Relaxed point defects in VWSi4 (F222)

Each is one defect in a periodic cell, named by the atoms that it adds and removes. Nearby atoms may have rearranged, and its site needn't be the most stable one. Unless it was free, the lattice is the bulk crystal's, which may come from another functional.

One interstitial H atom (HSi12V3W3, net moment 2 μB), relaxed in r2SCAN with the lattice free:
19
Lattice="4.0441 -0.0099 -4.2936 -8.1073 -0.0048 -0.0189 -20.2641 6.7967 -0.0267" pbc="T T T"
Si -1.294 0.001 -4.29
Si 1.201 -0.01 -4.261
Si -5.346 2.223 -4.303
Si -2.829 2.241 -4.284
V -8.201 2.254 -4.3
V -12.163 4.505 -4.295
Si -9.551 4.511 -4.277
V 3.97 -0.008 -4.246
H -13.678 4.684 -3.428
W -14.255 3.395 -2.215
Si -11.498 3.354 -2.156
Si -7.472 1.136 -2.138
Si -4.82 1.127 -2.137
W -2.067 1.104 -2.125
Si -8.875 3.403 -2.132
Si -20.973 5.68 -2.101
W -18.32 5.659 -2.11
Si -15.588 5.676 -2.128
Si -19.284 4.52 -0.047
